Relaxed structures from a DFT study of a free-standing (110) film of 4 cation layers cut from rutile (P42/mnm) TiO2; 2×1 cell, with 4 H2O taken up on each face per 38 Å² cell

They can include metastable forms, forms that only their symmetry keeps from distorting, and reference structures, such as a clean host or a free molecule. Many lattices were held, and may come from another functional. Learned potentials proposed many of the starting structures, and made any amorphous part.

A film (16 H, 40 O and 16 Ti atoms), relaxed in r2SCAN+rVV10:
72
Lattice="5.9013 0 0 0 6.4826 0 0 0 31.6" pbc="T T F"
H 2.115 2.029 7.01
H 4.99 1.965 7.096
O 3.002 2.001 7.398
O 5.883 1.864 7.465
H 5.863 0.989 7.941
H 2.946 2.597 8.182
H 2.99 0.573 8.385
H 5.894 2.762 8.796
H 5.599 5.377 8.757
H 1.819 6.109 8.807
O 2.791 6.263 8.944
O 0.11 6.218 8.997
O 2.928 3.24 9.743
O 5.888 3.289 9.654
O 4.412 1.225 10.848
Ti 0.009 0.002 10.934
O 1.444 1.231 10.889
Ti 1.515 3.242 10.943
Ti 4.344 3.226 10.928
O 4.412 5.184 10.996
O 1.488 5.176 11.054
Ti 2.965 6.434 11.08
O 2.945 3.161 12.249
O 5.879 3.183 12.231
O 2.946 0.037 12.944
O 5.884 0.01 12.951
Ti 5.889 3.231 14.103
O 1.462 1.965 14.242
O 1.47 4.503 14.186
O 4.408 4.503 14.195
Ti 1.432 6.473 14.242
O 4.417 1.966 14.253
Ti 2.939 3.227 14.254
Ti 4.448 6.474 14.254
O 2.936 6.46 15.488
O 5.896 6.457 15.485
O 2.936 3.264 16.199
O 5.896 3.268 16.201
Ti 2.941 0.01 17.433
O 1.464 1.277 17.445
O 4.418 1.276 17.434
Ti 1.434 3.249 17.444
Ti 4.449 3.248 17.432
O 1.471 5.222 17.5
O 4.411 5.222 17.49
Ti 5.891 0.013 17.585
O 2.948 3.208 18.742
O 5.885 3.231 18.736
O 2.95 0.081 19.438
O 5.881 0.062 19.456
Ti 2.971 3.294 20.607
O 1.488 4.55 20.629
Ti 1.522 0 20.742
O 4.418 4.542 20.688
Ti 4.35 0.019 20.757
O 1.45 2.013 20.798
O 4.414 2.018 20.835
Ti 0.015 3.241 20.75
O 2.93 0.002 21.942
O 5.89 6.436 22.029
O 0.108 3.495 22.691
O 2.804 3.48 22.734
H 0.053 0.471 22.886
H 1.837 3.634 22.883
H 5.555 4.308 22.947
H 3.033 2.697 23.302
H 3.108 0.69 23.482
H 0.123 2.252 23.738
O 3.143 1.309 24.248
O 0.149 1.376 24.218
H 4.047 1.239 24.59
H 1.046 1.302 24.579

A film (16 H, 40 O and 16 Ti atoms), relaxed in r2SCAN+rVV10:
72
Lattice="5.9013 0 0 0 6.4826 0 0 0 31.6" pbc="T T F"
H 1.825 1.996 7.013
H 4.689 1.808 7.092
O 2.731 2.024 7.352
O 5.58 1.675 7.453
H 2.71 2.63 8.125
H 5.641 2.299 8.213
H 5.736 0.254 8.324
H 2.912 0.617 8.376
H 1.196 6.084 8.808
O 0.203 6.044 8.94
O 2.82 6.328 8.983
H 5.891 4.214 9.188
O 5.9 3.322 9.597
O 2.933 3.222 9.75
O 4.468 1.21 10.806
Ti 2.969 6.372 10.824
O 1.437 1.23 10.893
Ti 4.342 3.167 10.926
Ti 1.536 3.155 10.982
O 1.479 5.161 11.039
O 4.44 5.158 10.99
Ti 0.013 6.432 11.095
O 2.96 3.154 12.245
O 5.885 3.153 12.23
O 2.964 0.037 12.939
O 5.888 0.023 12.947
Ti 5.894 3.23 14.107
O 1.468 1.973 14.247
O 1.468 4.505 14.178
O 4.416 4.504 14.19
Ti 4.332 6.482 14.178
O 4.418 1.974 14.26
Ti 2.947 3.24 14.286
Ti 1.425 6.48 14.296
O 0.007 6.462 15.496
O 2.935 6.46 15.492
O 0.002 3.278 16.21
O 2.942 3.28 16.203
O 1.476 1.29 17.446
O 4.42 1.288 17.431
Ti 4.457 3.259 17.443
Ti 2.953 0.023 17.47
Ti 5.9 0.021 17.532
Ti 1.433 3.26 17.457
O 1.482 5.23 17.508
O 4.414 5.231 17.494
O 2.956 3.218 18.748
O 5.89 3.24 18.742
O 2.956 0.095 19.432
O 5.888 0.075 19.449
Ti 2.974 3.308 20.612
O 1.494 4.562 20.635
Ti 1.517 0.016 20.733
O 4.426 4.555 20.692
Ti 4.367 0.035 20.753
O 1.456 2.029 20.805
O 4.42 2.033 20.839
Ti 0.019 3.258 20.767
O 2.937 0.016 21.931
O 5.897 6.453 22.027
O 0.111 3.505 22.704
O 2.817 3.495 22.743
H 0.062 0.482 22.889
H 1.854 3.658 22.898
H 5.538 4.305 22.968
H 3.04 2.705 23.306
H 3.112 0.698 23.465
H 0.133 2.254 23.747
O 3.145 1.31 24.239
O 0.161 1.376 24.222
H 4.046 1.233 24.587
H 1.061 1.3 24.577
